Relaxed structures from a DFT study of an O vacancy near the interface of Si4O5N2 on Si(001)

They can include metastable forms and reference structures, such as a clean host or a free molecule. Learned potentials proposed many of the starting structures, and made any amorphous part.

A periodic cell (H12N44O107Si308, charge +2), relaxed in HSE06:
471
Lattice="11.5491 11.5491 0 -11.5491 11.5491 0 -0.5436 -0.5228 28.8671" pbc="T T T"
O -0.608 7.358 0.14
O -0.637 18.913 0.2
O 3.303 11.341 0.337
O -11.143 11.368 0.337
O 0.394 11.376 0.328
O -8.234 11.332 0.35
Si -1.246 11.434 0.529
Si 10.316 11.449 0.527
Si -2.218 3.878 0.587
O 5.154 6.067 0.607
Si -6.593 11.277 0.641
Si 4.943 11.289 0.633
Si -2.257 15.423 0.621
O 5.16 17.605 0.614
Si 2.213 3.596 0.663
Si -6.971 7.563 0.674
Si 4.584 7.579 0.661
Si 2.192 15.143 0.671
Si -6.349 14.877 0.828
Si 5.194 14.877 0.87
Si -2.043 7.486 0.998
Si 2.287 7.607 1.034
Si -2.084 19.038 1.035
Si -9.69 11.369 1.145
Si 1.848 11.372 1.138
Si 2.28 19.155 1.052
O -5.974 8.102 1.842
O 5.585 8.114 1.827
Si -1.986 13.356 1.835
Si 9.578 13.367 1.829
Si 1.81 5.547 2.045
Si -1.985 9.599 1.988
Si 9.554 9.614 1.992
Si -6.078 16.823 2.048
Si -6.059 13.043 2.135
Si 5.488 13.033 2.149
Si 5.479 16.828 2.065
Si 1.789 17.094 2.05
Si 1.854 1.853 2.238
Si -2.14 5.555 2.232
Si 1.841 13.398 2.241
Si -6.004 9.685 2.304
Si 5.544 9.696 2.294
Si -2.189 17.102 2.263
Si 1.82 9.44 2.39
Si 1.823 20.991 2.406
Si -3.966 13.283 3.274
Si 7.593 13.285 3.271
Si -0.179 1.873 3.422
Si -4.136 5.623 3.424
Si -0.13 5.573 3.445
Si -3.925 9.662 3.406
Si 7.617 9.674 3.41
Si -0.19 13.418 3.425
Si -0.154 17.12 3.447
Si -4.171 17.177 3.447
Si 3.657 5.575 3.523
Si -0.201 9.462 3.533
Si 3.648 17.125 3.524
Si -0.206 21.016 3.535
Si -7.842 13.287 3.638
Si 3.698 13.286 3.642
Si 3.695 9.574 3.742
Si -7.85 9.574 3.755
Si -4.043 7.619 4.718
Si 7.493 7.629 4.725
Si -4.053 15.207 4.746
Si 7.505 15.211 4.738
Si -0.184 7.505 4.829
Si -3.964 11.494 4.828
Si -0.182 11.455 4.792
Si 7.584 11.501 4.832
Si 11.37 11.46 4.793
Si -0.194 19.056 4.828
Si -0.164 3.711 4.87
Si 3.703 7.525 4.886
Si -7.843 15.244 4.926
Si 3.702 15.245 4.926
Si -0.172 15.259 4.871
Si 3.699 19.072 4.89
Si -7.9 11.459 5.058
Si 3.642 11.453 5.055
Si -2.136 7.53 6.145
Si -2.143 19.082 6.146
Si -2.13 3.699 6.167
Si 1.753 3.682 6.244
Si 1.742 7.531 6.198
Si -5.905 7.553 6.192
Si 5.639 7.559 6.2
Si -5.887 11.426 6.227
Si -2.07 11.442 6.196
Si 5.656 11.427 6.225
Si 9.481 11.444 6.196
Si -5.902 15.22 6.227
Si -2.136 15.248 6.171
Si 1.747 15.231 6.243
Si 5.649 15.222 6.218
Si 1.735 19.083 6.197
Si -9.875 11.435 6.258
Si 1.669 11.43 6.257
Si -2.126 5.624 7.544
Si -2.104 9.475 7.512
Si 1.709 9.47 7.539
Si 9.445 9.477 7.511
Si -2.131 17.174 7.546
Si 1.711 21.023 7.539
Si 1.728 1.776 7.616
Si -5.9 5.622 7.557
Si 1.751 5.621 7.588
Si -5.929 9.478 7.554
Si 5.615 9.483 7.559
Si -5.92 13.31 7.6
Si -2.096 13.336 7.574
Si 1.719 13.322 7.612
Si 5.622 13.313 7.593
Si 9.455 13.338 7.573
Si -5.9 17.172 7.561
Si 1.743 17.174 7.584
Si -4.013 5.618 8.947
Si -0.193 5.617 8.927
Si 3.703 5.616 8.925
Si -7.898 9.485 8.869
Si -4.009 9.479 8.909
Si -0.193 9.473 8.902
Si 3.646 9.481 8.871
Si 7.539 9.477 8.908
Si -7.866 13.286 8.922
Si -4.011 13.295 8.947
Si 3.672 13.283 8.914
Si 7.533 13.291 8.937
Si -0.198 17.17 8.93
Si 3.696 17.169 8.916
Si -0.192 21.024 8.901
Si -0.184 1.764 8.955
Si -0.189 13.315 8.958
Si -4.014 17.166 8.955
Si -7.894 7.585 10.249
Si 3.671 15.203 10.247
Si -4.031 3.663 10.262
Si -0.172 3.675 10.289
Si -4.019 7.569 10.277
Si -0.175 7.572 10.269
Si 3.659 7.582 10.255
Si 7.531 7.569 10.28
Si -11.726 11.372 10.308
Si -7.888 11.364 10.284
Si -4.024 11.373 10.321
Si -0.18 11.371 10.309
Si 3.65 11.361 10.28
Si 7.521 11.371 10.316
Si -7.853 15.202 10.264
Si -4.023 15.213 10.279
Si -0.181 15.228 10.293
Si -0.18 19.126 10.27
Si -2.117 3.608 11.6
Si 1.777 3.627 11.623
Si -5.971 7.639 11.6
Si -2.087 7.585 11.622
Si 5.582 7.637 11.606
Si 5.557 11.354 11.649
Si -5.939 15.201 11.635
Si -2.112 15.171 11.623
Si 1.762 15.184 11.628
Si 5.586 15.196 11.599
Si -2.09 19.136 11.629
Si 1.741 19.091 11.646
Si 1.743 7.534 11.65
Si -9.787 11.352 11.678
Si -5.981 11.366 11.661
Si -2.094 11.372 11.683
Si 1.753 11.35 11.682
Si 9.452 11.364 11.675
Si -2.073 5.579 12.811
Si -6.045 5.653 12.802
Si 5.542 5.667 12.834
Si -2.069 17.141 12.841
Si 1.762 5.552 12.943
Si 1.74 17.114 12.947
Si -2.114 1.725 13.044
Si -9.797 13.273 13.046
Si -5.969 13.271 13.031
Si 1.739 13.275 13.048
Si 5.556 13.273 12.99
Si -9.756 9.438 13.074
Si 1.794 9.434 13.079
Si -5.943 9.5 13.106
Si -2.101 9.47 13.074
Si 5.611 9.496 13.109
Si 9.44 9.47 13.078
Si -2.102 13.281 13.062
Si -4.065 5.698 13.969
Si -4.036 17.291 14.034
Si -0.215 5.379 14.207
Si -0.216 16.966 14.248
Si 3.701 5.634 14.289
Si 3.675 17.189 14.281
Si -0.184 1.661 14.412
Si -0.16 9.371 14.406
Si -4.046 13.231 14.409
Si -0.182 13.242 14.444
Si 7.461 13.206 14.359
Si -7.871 13.327 14.426
Si 3.669 13.337 14.407
Si -0.16 20.937 14.398
Si -7.845 9.433 14.517
Si 3.704 9.418 14.519
Si -3.996 9.567 14.506
Si 7.544 9.583 14.52
Si -4.251 3.795 15.23
Si -4.221 15.379 15.285
Si -0.148 7.289 15.498
Si -4.089 7.455 15.506
Si -0.14 18.883 15.536
Si -4.024 19.051 15.592
Si 3.61 3.771 15.727
Si 3.575 15.323 15.716
Si -0.276 3.556 15.797
Si -7.843 7.435 15.84
Si -11.742 11.283 15.799
Si -0.149 11.284 15.815
Si -7.817 11.419 15.81
Si 3.744 11.426 15.786
Si -0.269 15.145 15.84
Si 3.735 7.425 15.853
Si -3.938 11.449 16.096
Si 7.602 11.487 16.071
Si -2.146 6.918 16.627
Si -2.516 3.743 16.686
Si -2.487 15.386 16.75
Si 5.593 15.929 16.738
Si -5.933 15.961 16.789
Si -2.072 18.592 16.79
Si -5.823 6.721 16.89
Si 1.681 6.804 16.87
Si 1.675 18.405 16.925
Si 1.689 4.319 17.023
Si 5.779 6.758 16.952
Si -9.811 11.719 17.005
Si 1.786 11.791 17.004
H -9.827 13.219 16.991
H 1.736 13.287 16.972
Si 1.698 15.905 17.067
Si -5.993 11.486 17.334
Si 5.538 11.455 17.326
N -2.327 5.307 17.369
N -2.261 16.94 17.444
Si -1.812 11.513 17.489
Si 9.671 11.481 17.469
O 8.232 14.195 17.706
O -3.244 14.249 17.755
N -1.965 7.556 18.24
O 1.397 7.768 18.186
O -6.211 10.104 18.245
O 1.379 19.361 18.235
O 5.227 10.094 18.253
O 5.991 15.425 18.296
O -5.496 15.475 18.333
N -5.91 12.881 18.428
N -1.794 19.152 18.429
O -1.331 1.096 18.528
O 1.967 3.694 18.522
O -5.361 6.863 18.468
O 6.285 6.942 18.513
O 9.462 10.207 18.454
N 5.589 12.822 18.496
O -1.278 12.648 18.58
Si -4.646 14.12 18.592
Si 6.858 14.088 18.57
O 2.012 15.245 18.573
O -1.713 10.203 18.708
Si -1.952 5.948 18.879
Si -1.86 17.532 18.976
Si -2.394 8.731 19.299
Si -9.728 11.501 19.339
Si 1.831 11.53 19.335
O -0.504 5.481 19.427
Si -2.168 20.467 19.423
O -0.429 16.977 19.505
Si 1.757 8.316 19.642
O -8.159 8.673 19.579
Si 4.38 9.907 19.637
Si -7.169 9.957 19.571
N -8.017 11.465 19.606
O 3.342 8.668 19.686
Si 1.785 19.927 19.684
Si -4.544 6.996 19.849
N 1.051 9.968 19.831
N 3.497 11.414 19.813
Si -7.03 12.883 19.785
N 1.03 1.485 19.928
N -3.952 8.658 19.892
Si 4.519 12.792 19.858
Si -4.416 18.583 19.896
Si -0.689 1.315 20.021
Si 1.901 3.037 20.005
N 7.787 8.647 20.014
N -10.387 9.995 20.034
N 1.047 13.057 19.992
N -3.127 5.948 20.104
Si -0.584 10.133 20.147
Si -0.674 12.901 20.089
O -4.121 13.843 20.09
O 7.405 13.854 20.071
Si 1.879 14.628 20.056
N -3.067 17.454 20.163
O 1.284 7.096 20.648
O -1.344 8.8 20.587
N -8.086 14.085 20.562
N 3.462 14.084 20.645
O 1.338 18.667 20.693
Si 0.375 5.696 20.782
O -4.017 11.233 20.777
O 7.531 11.229 20.795
O -1.187 20.582 20.762
O -1.392 2.505 20.883
O 1.26 4.297 20.916
H -5.51 6.782 20.926
H 6.133 6.825 20.946
O -6.213 9.745 20.858
O 5.407 9.709 20.857
O -0.929 11.492 20.89
O 10.589 11.547 20.906
Si 0.426 17.283 20.853
Si -4.611 9.751 21.048
O -1.389 14.025 20.976
O 1.328 15.868 21.003
Si 7.02 9.713 21.084
Si -4.511 12.732 21.221
Si 7.143 12.73 21.211
Si -0.11 21.752 21.178
N -6.189 12.732 21.324
N 5.434 12.787 21.398
Si -2.57 5.665 21.717
Si -2.535 17.194 21.776
N -0.842 5.891 22.008
H -8.645 12.084 22.083
Si -7.675 13.181 22.069
Si 4.211 13.65 22.085
N -0.8 17.437 22.071
O -2.939 4.16 22.182
Si -2.254 2.703 22.26
Si -2.305 14.203 22.338
O -2.898 15.695 22.278
O 8.051 13.206 22.437
O -3.512 6.696 22.528
O -4.221 9.252 22.539
O -3.564 13.182 22.452
O 7.345 9.279 22.613
O -3.456 18.248 22.583
O -11.003 10.4 22.657
H 0.839 11.02 22.867
Si -4.342 7.831 23.313
Si 7.245 7.833 23.348
O -5.93 7.471 23.367
O 5.659 7.463 23.377
O -1.366 2.507 23.576
O -7.584 13.619 23.633
O 3.897 13.698 23.616
O -1.365 13.924 23.609
H 1.172 4.695 23.741
Si -0.597 6.208 23.697
Si -0.587 17.749 23.763
H 1.153 16.216 23.852
O -0.721 7.796 24.045
Si -10.536 10.934 24.148
O -0.732 19.329 24.109
N 0.844 5.486 24.279
O -8.318 8.122 24.348
O 3.261 8.137 24.308
Si 1.103 11.098 24.312
H -4.417 4.372 24.399
O -1.924 5.598 24.419
O -9.035 11.536 24.355
H -4.453 15.966 24.38
N 0.86 17.042 24.355
O 2.648 11.594 24.466
O -1.909 17.127 24.479
O 0.055 0.6 24.592
Si -6.842 7.547 24.706
Si 4.729 7.556 24.698
N -3.724 7.792 24.905
O 0.162 12.247 24.942
Si -7.957 12.627 24.913
N -3.708 19.342 24.947
Si -1.043 1.714 24.951
N 0.91 9.559 25.043
Si 3.671 12.701 24.999
Si -1.069 13.283 25.066
N 0.888 21.088 25.121
N -4.421 4.996 25.189
N -4.426 16.552 25.201
Si -3.158 6.143 25.318
Si -0.614 8.82 25.309
O -6.92 6.057 25.379
O 4.624 6.083 25.395
O -1.74 9.969 25.424
O 9.8 9.961 25.444
O -6.64 11.838 25.424
O 5.047 12.007 25.423
Si -3.156 17.683 25.355
Si -0.628 20.356 25.369
Si 2.213 8.546 25.493
Si -9.344 8.56 25.547
O 9.232 12.514 25.612
O -2.343 12.501 25.665
N -6.171 8.647 25.839
N 5.386 8.68 25.825
Si 1.351 5.584 25.934
O -0.517 2.825 25.983
Si -4.493 8.87 26.038
N -4.276 10.587 26.026
O -0.682 14.49 26.04
Si 1.35 17.165 26.012
O 1.803 7.121 26.143
Si 7.066 8.882 26.061
N 7.295 10.604 26.06
O -8.496 13.555 26.12
O 3.08 13.636 26.144
Si -5.787 5.197 26.196
Si -5.802 16.743 26.194
O 1.801 18.696 26.222
Si -2.646 11.032 26.274
Si 8.928 11.062 26.268
O 2.484 4.514 26.373
O 2.501 16.113 26.448
O 2.956 9.416 26.622
O -0.626 7.973 26.681
O -8.578 9.433 26.652
Si -5.624 11.497 26.661
Si 5.98 11.536 26.703
N -6.44 15.271 26.806
N 5.128 15.283 26.839
O -0.655 19.536 26.754
N -2.649 6.23 26.928
N 0.014 5.304 26.989
Si -8.136 14.887 27.011
N -2.661 17.771 26.972
Si 3.431 14.945 27.079
N 0.02 16.886 27.068
Si -7.096 9.134 27.193
Si 4.445 9.153 27.17
O -5.082 12.881 27.299
Si -0.386 3.667 27.352
O -5.223 6.094 27.429
Si -1.058 6.58 27.406
O 6.525 12.898 27.385
Si -0.406 15.262 27.423
O -5.239 17.628 27.443
O -4.074 8.428 27.546
Si -1.079 18.14 27.468
O 7.448 8.428 27.575
Si -3.885 6.851 27.95
N -6.442 10.565 27.896
N 5.078 10.602 27.869
O -2.324 10.997 27.862
O 9.257 11.055 27.855
Si -5.46 14.337 27.934
Si 6.094 14.358 27.99
Si -3.913 18.396 27.974
O 0.725 2.897 28.219
O -7.2 7.922 28.236
O 4.355 7.953 28.23
O 0.742 14.437 28.192
O -1.666 3.631 28.3
O -4.113 3.506 28.544
H 1.242 7.301 28.533
O -4.08 14.987 28.468
O -1.611 15.259 28.463
H 1.223 18.872 28.562
N -8.35 14.58 28.724
N 3.197 14.592 28.766

A periodic cell (H12N44O107Si308, charge +1, net moment 1 μB), relaxed in HSE06:
471
Lattice="11.5491 11.5491 0 -11.5491 11.5491 0 -0.5436 -0.5228 28.8671" pbc="T T T"
O -0.599 7.356 0.141
O -0.632 18.912 0.198
O -8.23 11.333 0.348
O 3.307 11.343 0.333
O -11.138 11.369 0.338
O 0.398 11.377 0.327
Si -1.242 11.433 0.527
Si 10.321 11.446 0.528
Si -2.209 3.878 0.588
O 5.16 6.067 0.606
Si -6.588 11.275 0.637
Si 4.947 11.288 0.627
Si -2.251 15.421 0.622
O 5.163 17.604 0.615
Si 2.22 3.596 0.661
Si -6.968 7.564 0.674
Si 4.591 7.579 0.659
Si 2.195 15.143 0.664
Si -6.341 14.876 0.828
Si 5.2 14.877 0.872
Si -2.035 7.486 0.996
Si 2.293 7.609 1.03
Si -2.08 19.036 1.031
Si 2.283 19.157 1.05
Si -9.684 11.37 1.145
Si 1.852 11.373 1.135
O -5.974 8.102 1.844
O 5.587 8.114 1.83
Si -1.983 13.355 1.835
Si 9.582 13.366 1.828
Si 1.814 5.549 2.042
Si -1.981 9.6 1.987
Si 9.557 9.613 1.991
Si -6.074 16.823 2.048
Si 1.791 17.095 2.045
Si -6.055 13.041 2.134
Si 5.491 13.031 2.148
Si 5.482 16.829 2.066
Si -2.135 5.557 2.232
Si -9.692 13.404 2.237
Si 1.844 13.4 2.238
Si -6.002 9.686 2.304
Si 5.547 9.697 2.292
Si -2.186 17.102 2.262
Si 1.824 9.441 2.388
Si 1.827 20.993 2.406
Si -3.963 13.283 3.274
Si 7.596 13.286 3.27
Si -0.176 1.874 3.421
Si -4.132 5.625 3.423
Si -0.125 5.577 3.445
Si -3.923 9.664 3.405
Si 7.62 9.676 3.409
Si -0.187 13.419 3.424
Si -0.151 17.122 3.445
Si -4.168 17.179 3.447
Si 3.659 5.578 3.522
Si -0.197 9.465 3.532
Si 3.649 17.126 3.522
Si -0.203 21.018 3.534
Si -7.839 13.289 3.637
Si 3.7 13.288 3.64
Si 3.698 9.578 3.74
Si -7.848 9.577 3.755
Si -4.041 7.621 4.717
Si 7.495 7.632 4.724
Si -4.052 15.209 4.745
Si 7.506 15.213 4.738
Si -0.184 7.509 4.828
Si -3.963 11.495 4.828
Si -0.18 11.457 4.793
Si 7.586 11.503 4.832
Si 11.371 11.462 4.793
Si -0.193 19.058 4.826
Si -0.163 3.714 4.869
Si 3.704 7.528 4.884
Si -7.842 15.246 4.924
Si 3.703 15.246 4.924
Si -0.171 15.261 4.87
Si 3.7 19.073 4.888
Si -7.9 11.461 5.058
Si 3.643 11.456 5.055
Si -2.136 7.534 6.146
Si -2.143 19.086 6.145
Si -2.13 3.702 6.167
Si 1.753 3.686 6.242
Si 1.742 7.538 6.196
Si -5.904 7.556 6.191
Si 5.639 7.564 6.199
Si -5.887 11.428 6.227
Si -2.069 11.445 6.197
Si 5.657 11.431 6.225
Si 9.482 11.448 6.197
Si -5.902 15.223 6.226
Si 1.748 15.234 6.242
Si 5.649 15.225 6.217
Si -2.135 15.251 6.17
Si 1.736 19.086 6.195
Si -9.875 11.439 6.257
Si 1.67 11.434 6.258
Si -2.129 5.627 7.545
Si -2.105 9.478 7.514
Si 1.709 9.475 7.54
Si 9.444 9.481 7.513
Si -2.131 17.179 7.545
Si 1.709 21.026 7.537
Si 1.725 1.78 7.615
Si -5.901 5.625 7.556
Si 1.747 5.628 7.582
Si -5.931 9.481 7.554
Si 5.614 9.487 7.559
Si -5.922 13.314 7.598
Si -2.097 13.34 7.575
Si 1.72 13.327 7.613
Si 5.623 13.317 7.594
Si 9.454 13.342 7.575
Si -5.901 17.177 7.559
Si 1.743 17.176 7.582
Si -0.195 5.623 8.927
Si 3.697 5.627 8.916
Si -7.902 9.487 8.867
Si -4.012 9.481 8.911
Si -0.193 9.478 8.904
Si 3.646 9.488 8.873
Si 7.537 9.483 8.911
Si -7.87 13.292 8.919
Si -4.014 13.299 8.946
Si 3.673 13.288 8.916
Si 7.533 13.296 8.942
Si -0.197 17.175 8.927
Si 3.696 17.172 8.914
Si -0.193 21.028 8.902
Si -0.186 1.77 8.958
Si -4.017 5.62 8.95
Si -0.188 13.32 8.959
Si -4.016 17.172 8.952
Si -7.897 7.587 10.247
Si 3.672 15.209 10.25
Si -0.179 -0.173 10.31
Si -4.036 3.667 10.271
Si -0.177 3.684 10.291
Si -4.024 7.571 10.279
Si -0.178 7.577 10.27
Si 3.656 7.587 10.255
Si 7.528 7.574 10.281
Si -7.894 11.368 10.279
Si -4.029 11.378 10.32
Si -0.181 11.376 10.311
Si 3.65 11.367 10.283
Si 7.518 11.377 10.32
Si -7.866 15.216 10.251
Si -4.027 15.221 10.275
Si -0.18 15.236 10.291
Si -0.18 19.129 10.27
Si -2.119 3.62 11.606
Si 1.772 3.637 11.623
Si -5.978 7.641 11.6
Si -2.092 7.591 11.623
Si 5.578 7.644 11.607
Si -5.956 15.221 11.616
Si -2.112 15.178 11.616
Si 1.764 15.188 11.628
Si 5.581 15.2 11.612
Si -2.092 19.14 11.628
Si 1.74 19.093 11.647
Si 1.741 7.541 11.651
Si -9.79 11.357 11.679
Si -5.991 11.371 11.655
Si -2.098 11.377 11.682
Si 1.753 11.355 11.684
Si 5.555 11.362 11.657
Si 9.45 11.37 11.678
Si -2.076 5.59 12.822
Si -6.045 5.659 12.813
Si 5.536 5.676 12.838
Si -2.072 17.146 12.839
Si 1.757 5.561 12.947
Si 1.741 17.116 12.95
Si -2.117 1.734 13.046
Si -9.805 13.281 13.044
Si -5.997 13.296 12.998
Si 1.735 13.281 13.048
Si 5.545 13.275 13.008
Si -9.757 9.441 13.075
Si 1.788 9.437 13.081
Si -5.947 9.503 13.101
Si -2.11 9.475 13.072
Si 5.605 9.501 13.114
Si 9.439 9.473 13.078
Si -2.107 13.292 13.053
Si -4.066 5.723 13.983
Si -4.038 17.303 14.034
Si -0.215 5.397 14.219
Si -0.219 16.962 14.246
Si 3.695 5.644 14.294
Si 3.672 17.188 14.292
Si -0.189 1.672 14.415
Si -0.167 9.385 14.404
Si -0.183 13.229 14.439
Si 7.461 13.224 14.364
Si -7.881 13.336 14.422
Si -4.084 13.266 14.354
Si 3.654 13.327 14.43
Si -0.16 20.936 14.398
Si -7.848 9.432 14.519
Si 3.699 9.423 14.526
Si -4.009 9.599 14.501
Si 7.543 9.591 14.519
Si -4.248 3.814 15.24
Si -4.224 15.391 15.279
Si -0.151 7.309 15.509
Si -4.079 7.486 15.518
Si -0.135 18.878 15.534
Si -4.025 19.06 15.593
Si 3.602 3.78 15.73
Si 3.573 15.32 15.731
Si -0.279 3.568 15.803
Si -11.747 11.286 15.796
Si -0.185 11.286 15.816
Si -7.825 11.425 15.806
Si 3.709 11.414 15.817
Si -0.275 15.134 15.831
Si -7.837 7.433 15.853
Si 3.727 7.431 15.864
Si -3.959 11.535 16.019
Si 7.6 11.497 16.066
Si -2.514 3.768 16.7
Si -2.14 6.951 16.659
Si -2.49 15.379 16.749
Si 5.593 15.94 16.748
Si -5.936 15.963 16.788
Si -2.069 18.589 16.784
Si -5.804 6.735 16.907
Si 1.67 6.829 16.9
Si 1.677 18.387 16.929
Si 1.684 4.333 17.032
Si 5.777 6.761 16.953
Si -9.816 11.713 17.002
H -9.838 13.212 17.001
Si 1.741 11.692 17.061
H 1.72 13.19 17.085
Si 1.683 15.875 17.077
Si -5.987 11.497 17.308
Si 5.539 11.453 17.321
N -2.309 5.325 17.379
Si -1.918 11.504 17.424
N -2.259 16.938 17.435
Si 9.668 11.479 17.466
O 8.233 14.205 17.706
O -3.246 14.262 17.767
O 1.397 7.781 18.221
O -6.205 10.106 18.213
O 5.28 10.082 18.245
O 1.375 19.346 18.235
N -1.947 7.566 18.262
O -2.253 10.189 18.309
O 5.988 15.423 18.302
O -5.503 15.474 18.33
O 9.471 10.199 18.448
N -5.91 12.878 18.424
N -1.786 19.145 18.423
O -1.334 1.09 18.528
O 1.963 3.686 18.523
O -5.331 6.87 18.476
O 6.298 6.937 18.51
N 5.595 12.818 18.488
O -1.319 12.552 18.579
Si -4.65 14.12 18.599
Si 6.859 14.088 18.57
O 1.958 15.184 18.573
Si -1.924 5.978 18.893
Si -1.852 17.523 18.967
Si -2.353 8.872 19.219
Si -9.718 11.481 19.336
O -0.478 5.475 19.432
Si 1.808 11.417 19.41
Si -2.156 20.459 19.418
Si -7.146 9.943 19.549
O -0.424 16.966 19.496
O 3.414 8.602 19.624
O -8.145 8.66 19.557
Si 4.408 9.875 19.614
N -8.009 11.447 19.599
Si 1.806 8.295 19.685
Si 1.803 19.904 19.682
N 3.518 11.376 19.785
Si 4.511 12.764 19.842
Si -7.025 12.866 19.782
N 1.034 1.465 19.923
Si -4.491 7.016 19.853
N -3.896 8.643 19.918
Si -4.403 18.576 19.892
Si -0.684 1.3 20.018
Si 1.902 3.019 20.001
N 7.802 8.638 20.011
N -10.371 9.973 20.038
N 1.026 12.963 20.007
N -3.109 5.921 20.106
N 1.154 9.896 20.057
Si -0.706 12.737 20.085
O -4.144 13.848 20.103
O 7.412 13.845 20.068
Si 1.829 14.546 20.052
N -3.056 17.446 20.158
O -1.314 8.855 20.474
N 3.432 14.036 20.633
N -8.085 14.07 20.554
O 1.346 7.045 20.674
O 1.364 18.63 20.685
Si 0.398 5.676 20.787
O -6.191 9.729 20.832
O -4.018 11.231 20.79
O 7.54 11.22 20.804
Si 0.439 17.249 20.844
O -1.175 20.567 20.758
O -1.386 2.486 20.887
O 1.263 4.263 20.929
H -5.469 6.775 20.918
H 6.149 6.818 20.945
O 5.424 9.688 20.852
O -0.929 11.387 20.945
O 10.597 11.528 20.898
O -1.404 13.914 20.95
Si -4.582 9.731 21.032
O 1.304 15.813 20.996
Si 7.032 9.701 21.08
Si -0.255 9.914 21.081
Si -4.515 12.72 21.228
Si 7.142 12.723 21.207
Si -0.099 21.737 21.173
N -6.195 12.716 21.327
N 5.433 12.778 21.386
Si -2.556 5.658 21.71
Si -2.517 17.168 21.766
N -0.824 5.88 22.012
H -8.659 12.083 22.084
Si -7.678 13.17 22.062
Si 4.197 13.623 22.068
N -0.785 17.428 22.066
O -2.922 4.154 22.195
Si -2.251 2.694 22.259
Si -2.286 14.151 22.311
O -2.847 15.661 22.253
O 8.048 13.201 22.436
O -3.486 6.682 22.547
O -4.228 9.251 22.548
O -3.579 13.178 22.467
O 7.362 9.255 22.607
O -3.447 18.21 22.59
O -10.998 10.393 22.657
H 0.887 11.095 22.902
Si -4.33 7.825 23.304
Si 7.258 7.809 23.338
O -5.916 7.449 23.372
O 5.669 7.448 23.374
O -1.361 2.489 23.575
O -7.586 13.612 23.628
O 3.892 13.677 23.604
O -1.348 13.887 23.596
H 1.211 4.705 23.729
Si -0.585 6.193 23.697
H 1.181 16.221 23.845
Si -0.575 17.737 23.755
O -0.709 7.781 24.056
Si -10.528 10.927 24.145
O -0.724 19.318 24.107
N 0.858 5.474 24.281
O -8.307 8.111 24.349
O 3.27 8.129 24.307
H -4.418 4.392 24.384
O -1.904 5.585 24.436
Si 1.127 11.114 24.355
O -9.027 11.526 24.358
H -4.436 15.946 24.385
N 0.872 17.035 24.356
O 2.677 11.575 24.526
O -1.892 17.114 24.482
O 0.065 0.591 24.599
Si -6.83 7.538 24.705
Si 4.74 7.548 24.694
N -3.714 7.788 24.903
Si -7.951 12.623 24.908
N -3.699 19.329 24.942
Si -1.035 1.706 24.951
N 0.92 9.556 25.041
O 0.179 12.25 24.995
Si 3.696 12.707 25.004
Si -1.065 13.279 25.065
N 0.897 21.079 25.118
N -4.407 4.992 25.194
N -4.415 16.54 25.2
Si -3.145 6.142 25.315
Si -0.605 8.816 25.308
O -6.91 6.051 25.388
O 4.635 6.076 25.394
O -1.73 9.966 25.424
O 9.809 9.952 25.441
O -6.633 11.838 25.424
O 5.08 12.027 25.424
Si -3.143 17.672 25.351
Si -0.618 20.347 25.364
Si 2.221 8.54 25.49
Si -9.334 8.554 25.544
O 9.243 12.506 25.618
O -2.339 12.497 25.668
N -6.163 8.642 25.837
N 5.395 8.675 25.819
Si 1.36 5.579 25.933
O -0.511 2.819 25.982
Si -4.484 8.865 26.032
N -4.269 10.583 26.025
O -0.695 14.498 26.035
Si 1.359 17.163 26.012
O 1.81 7.117 26.143
Si 7.076 8.874 26.052
N 7.306 10.597 26.059
O -8.489 13.551 26.118
O 3.099 13.644 26.144
Si -5.772 5.194 26.199
Si -5.792 16.735 26.19
O 1.808 18.693 26.224
Si -2.64 11.029 26.271
Si 8.94 11.053 26.267
O 2.495 4.512 26.378
O 2.512 16.117 26.455
O 2.965 9.405 26.622
O -0.615 7.976 26.687
O -8.57 9.428 26.65
Si -5.616 11.493 26.659
Si 5.998 11.535 26.706
N -6.431 15.264 26.806
N 5.142 15.282 26.846
O -0.648 19.533 26.753
N -2.639 6.231 26.928
N 0.022 5.302 26.989
Si -8.128 14.881 27.009
N -2.652 17.762 26.97
Si 3.444 14.95 27.083
N 0.029 16.884 27.068
Si -7.087 9.13 27.189
Si 4.456 9.149 27.165
Si -0.379 3.665 27.349
O -5.075 12.875 27.303
O -5.212 6.09 27.436
Si -1.049 6.58 27.405
O 6.542 12.892 27.401
Si -0.403 15.26 27.419
O -5.23 17.62 27.441
O -4.068 8.428 27.544
Si -1.072 18.137 27.466
O 7.457 8.421 27.568
Si -3.875 6.852 27.948
N -6.436 10.562 27.894
N 5.085 10.601 27.864
O -2.32 10.993 27.861
O 9.264 11.044 27.855
Si -5.451 14.333 27.934
Si 6.104 14.355 27.995
Si -3.905 18.39 27.969
O 0.733 2.896 28.217
O -7.191 7.92 28.237
O 4.371 7.951 28.229
O 0.75 14.434 28.181
O -1.658 3.627 28.301
H 1.25 7.305 28.529
O -4.07 14.984 28.465
O -1.598 15.256 28.471
O -4.106 3.507 28.551
H 1.226 18.877 28.56
N -8.342 14.577 28.724
N 3.204 14.593 28.768
